Relaxed structures from a DFT study of CCC adsorbed on Al/Ni-terminated NiAl(110)

They can include metastable forms and reference structures, such as a clean host or a free molecule. Learned potentials proposed many of the starting structures, and made any amorphous part.

A slab (Al32C3Ni32), relaxed in rev-vdW-DF2 with the first 32 atoms held:
67
Lattice="9.9787 0 0 -3.3262 9.408 0 0 0 20" pbc="T T F"
Ni 0 0 6
Al 2.495 0 6
Ni 4.989 0 6
Al 7.484 0 6
Al -0.832 2.352 6
Ni 1.663 2.352 6
Al 4.158 2.352 6
Ni 6.652 2.352 6
Ni -1.663 4.704 6
Al 0.832 4.704 6
Ni 3.326 4.704 6
Al 5.821 4.704 6
Al -2.495 7.056 6
Ni 0 7.056 6
Al 2.495 7.056 6
Ni 4.989 7.056 6
Al 0.832 1.176 8.037
Ni 3.326 1.176 8.037
Al 5.821 1.176 8.037
Ni 8.316 1.176 8.037
Ni 0 3.528 8.037
Al 2.495 3.528 8.037
Ni 4.989 3.528 8.037
Al 7.484 3.528 8.037
Al -0.832 5.88 8.037
Ni 1.663 5.88 8.037
Al 4.158 5.88 8.037
Ni 6.653 5.88 8.037
Ni -1.663 8.232 8.037
Al 0.832 8.232 8.037
Ni 3.326 8.232 8.037
Al 5.821 8.232 8.037
Al -0.795 2.384 10.024
Ni 1.706 2.359 10.029
Al 4.189 2.357 10.026
Ni -1.67 4.748 10.026
Al 0.834 4.723 10.027
Ni 3.33 4.697 10.023
Al 5.819 4.676 10.034
Ni 4.968 7.028 9.993
Ni -0.013 7.065 10.003
Al 2.473 7.052 10.049
Ni 6.62 9.398 10.035
Ni 4.99 0.003 10.107
Ni 6.682 2.312 10.098
Al -2.486 7.084 10.092
Al -0.872 9.397 10.134
Al 4.141 9.401 10.108
Ni 3.424 1.26 11.967
Ni 8.439 1.453 12.038
Ni 5.003 3.497 11.986
Ni 0.019 3.638 11.96
Ni 6.589 5.809 11.955
Ni 1.59 5.888 11.975
Al 5.663 8.003 12.022
Ni 3.145 8.049 12.117
Al 0.985 1.366 12.197
Al 2.508 3.576 12.202
Al 7.487 3.611 12.17
Al 4.098 5.786 12.198
Al -0.897 5.952 12.177
Al 0.673 8.235 12.16
Ni -1.927 8.313 12.247
Al 5.853 1.168 12.287
C 7.357 0.062 13.125
C 6.648 9.351 13.292
C 8.658 0.086 13.512

A slab (Al32C3Ni32), relaxed in rev-vdW-DF2 with the first 32 atoms held:
67
Lattice="9.9787 0 0 -3.3262 9.408 0 0 0 20" pbc="T T F"
Ni 0 0 6
Al 2.495 0 6
Ni 4.989 0 6
Al 7.484 0 6
Al -0.832 2.352 6
Ni 1.663 2.352 6
Al 4.158 2.352 6
Ni 6.652 2.352 6
Ni -1.663 4.704 6
Al 0.832 4.704 6
Ni 3.326 4.704 6
Al 5.821 4.704 6
Al -2.495 7.056 6
Ni 0 7.056 6
Al 2.495 7.056 6
Ni 4.989 7.056 6
Al 0.832 1.176 8.037
Ni 3.326 1.176 8.037
Al 5.821 1.176 8.037
Ni 8.316 1.176 8.037
Ni 0 3.528 8.037
Al 2.495 3.528 8.037
Ni 4.989 3.528 8.037
Al 7.484 3.528 8.037
Al -0.832 5.88 8.037
Ni 1.663 5.88 8.037
Al 4.158 5.88 8.037
Ni 6.653 5.88 8.037
Ni -1.663 8.232 8.037
Al 0.832 8.232 8.037
Ni 3.326 8.232 8.037
Al 5.821 8.232 8.037
Al 7.482 0 10.037
Al -0.831 2.35 10.028
Al 4.174 2.38 10.028
Ni 6.678 2.36 10.005
Al 0.829 4.686 10.038
Al 5.82 4.713 10.029
Ni 8.301 4.699 10.006
Al 7.482 7.043 10.038
Al 2.501 7.065 10.042
Ni 4.982 7.062 10.029
Ni 4.947 0.004 10.119
Ni 1.671 2.329 10.085
Ni 3.316 4.708 10.053
Ni 0.016 7.058 10.072
Ni -3.304 9.403 10.072
Al -0.834 9.387 10.116
Ni -0.058 3.541 11.933
Ni 1.668 5.854 11.944
Ni 8.331 1.167 11.961
Ni 3.525 1.284 11.995
Ni 5.047 3.575 11.951
Ni 6.64 5.859 11.967
Ni 3.367 8.226 11.969
Al 5.924 1.193 12.134
Al -0.838 5.825 12.139
Ni -1.791 8.085 12.081
Al 0.755 1.209 12.163
Al 7.487 3.524 12.17
Al 4.162 5.88 12.186
Al 5.788 8.212 12.192
Al 2.487 3.61 12.274
Al 0.953 8.124 12.263
C -0.508 8.994 13.224
C 2.237 2.084 13.5
C 2.486 0.803 13.675

A slab (Al32C3Ni32), relaxed in rev-vdW-DF2 with the first 32 atoms held:
67
Lattice="9.9787 0 0 -3.3262 9.408 0 0 0 20" pbc="T T F"
Ni 0 0 6
Al 2.495 0 6
Ni 4.989 0 6
Al 7.484 0 6
Al -0.832 2.352 6
Ni 1.663 2.352 6
Al 4.158 2.352 6
Ni 6.652 2.352 6
Ni -1.663 4.704 6
Al 0.832 4.704 6
Ni 3.326 4.704 6
Al 5.821 4.704 6
Al -2.495 7.056 6
Ni 0 7.056 6
Al 2.495 7.056 6
Ni 4.989 7.056 6
Al 0.832 1.176 8.037
Ni 3.326 1.176 8.037
Al 5.821 1.176 8.037
Ni 8.316 1.176 8.037
Ni 0 3.528 8.037
Al 2.495 3.528 8.037
Ni 4.989 3.528 8.037
Al 7.484 3.528 8.037
Al -0.832 5.88 8.037
Ni 1.663 5.88 8.037
Al 4.158 5.88 8.037
Ni 6.653 5.88 8.037
Ni -1.663 8.232 8.037
Al 0.832 8.232 8.037
Ni 3.326 8.232 8.037
Al 5.821 8.232 8.037
Al -0.815 2.361 10.038
Ni -1.663 4.719 10.005
Al 0.833 4.705 10.028
Al 5.832 4.71 10.038
Ni 0.001 7.03 10.005
Al 2.493 7.058 10.037
Ni 4.982 7.061 10.029
Al 7.475 7.054 10.03
Al -0.853 9.384 10.028
Al 4.151 9.399 10.042
Ni 4.971 0.039 10.12
Ni 9.972 0.009 10.053
Ni 6.657 2.336 10.072
Ni 1.688 2.353 10.085
Al 4.177 2.362 10.116
Ni 3.338 4.685 10.072
Ni 8.341 1.18 11.944
Ni -0.032 3.579 11.933
Ni 3.291 0.954 11.994
Ni 1.676 5.87 11.962
Ni 6.668 5.899 11.968
Ni -1.689 8.162 11.952
Ni 3.345 8.196 11.969
Al 7.534 3.553 12.138
Ni 5.085 3.699 12.08
Al 0.85 8.131 12.134
Al 2.438 3.591 12.164
Al -0.827 5.879 12.17
Al 4.166 5.919 12.192
Al 5.822 8.229 12.186
Al 5.963 1.098 12.262
Al 0.751 1.156 12.273
C 4.656 2.186 13.223
C 2.107 1.902 13.498
C 3.398 2.095 13.674

A slab (Al32C3Ni32), relaxed in rev-vdW-DF2 with the first 32 atoms held:
67
Lattice="9.9787 0 0 -3.3262 9.408 0 0 0 20" pbc="T T F"
Ni 0 0 6
Al 2.495 0 6
Ni 4.989 0 6
Al 7.484 0 6
Al -0.832 2.352 6
Ni 1.663 2.352 6
Al 4.158 2.352 6
Ni 6.652 2.352 6
Ni -1.663 4.704 6
Al 0.832 4.704 6
Ni 3.326 4.704 6
Al 5.821 4.704 6
Al -2.495 7.056 6
Ni 0 7.056 6
Al 2.495 7.056 6
Ni 4.989 7.056 6
Al 0.832 1.176 8.037
Ni 3.326 1.176 8.037
Al 5.821 1.176 8.037
Ni 8.316 1.176 8.037
Ni 0 3.528 8.037
Al 2.495 3.528 8.037
Ni 4.989 3.528 8.037
Al 7.484 3.528 8.037
Al -0.832 5.88 8.037
Ni 1.663 5.88 8.037
Al 4.158 5.88 8.037
Ni 6.653 5.88 8.037
Ni -1.663 8.232 8.037
Al 0.832 8.232 8.037
Ni 3.326 8.232 8.037
Al 5.821 8.232 8.037
Ni 1.664 2.352 10.02
Al 4.197 2.389 10.033
Al 9.141 2.366 10.031
Al 0.817 4.706 10.031
Ni 3.325 4.712 10.039
Ni 8.303 4.713 10.03
Ni 5.002 7.047 10.043
Al 2.509 7.053 10.031
Al -0.854 9.359 10.034
Al 4.165 9.395 10.032
Ni 6.644 9.407 10.04
Ni 4.981 0.005 10.092
Ni 6.651 2.329 10.067
Al 5.806 4.677 10.12
Al -2.474 7.08 10.12
Ni 0.021 7.066 10.068
Ni 3.083 1.35 11.817
Ni 8.328 1.182 11.947
Ni 1.661 5.868 11.948
Ni -0.024 3.546 11.973
Ni 6.658 5.876 11.999
Ni 3.355 8.209 11.952
Al 7.493 3.543 12.15
Al 5.95 1.121 12.195
Al 0.722 1.212 12.154
Ni 4.916 3.473 12.217
Al 2.423 3.62 12.154
Al -0.843 5.867 12.15
Al 4.166 5.875 12.175
Al 0.924 8.131 12.195
Al 5.828 8.225 12.174
Ni -1.634 8.316 12.218
C 4.458 1.973 13.331
C -0.379 9.253 13.331
C 3.711 0.903 13.641
